Relaxed surfaces of CuCrP2Se6 (C2)

Miller indices refer to the conventional cell with roughly a = 6.2 Å, b = 10.8 Å, c = 7.3 Å, beta = 106.2°. A slab's termination, or an adsorbate's site, needn't be the most stable one. Unless it was free, the lattice is the bulk crystal's, which may come from another functional.

A (001) slab (2 Cr, 2 Cu, 4 P and 12 Se atoms, net moment 6 μB), relaxed in r2SCAN with the first 8 atoms held:
20
Lattice="6.2397 0 0 3.1206 5.4033 0 0 0 24.4708" pbc="T T F"
P 2.042 3.523 9.875
Se 1.04 1.63 10.408
Se 4.178 3.593 10.41
Se 7.149 5.335 10.401
Se 5.28 1.685 14.061
Se 2.034 3.386 14.07
Se 5.131 5.352 14.063
P 7.271 5.273 14.596
Se 3.05 1.63 7.148
Se 6.148 3.594 7.142
Se 3.176 5.329 7.14
P 2.047 3.516 7.676
Cu 5.236 1.752 8.768
Cr 5.159 5.319 8.774
Cr 1.025 1.671 15.697
Cu 4.215 3.521 15.703
P 7.267 5.281 16.794
Se 3.016 1.689 17.323
Se 6.266 3.39 17.329
Se 3.163 5.352 17.331
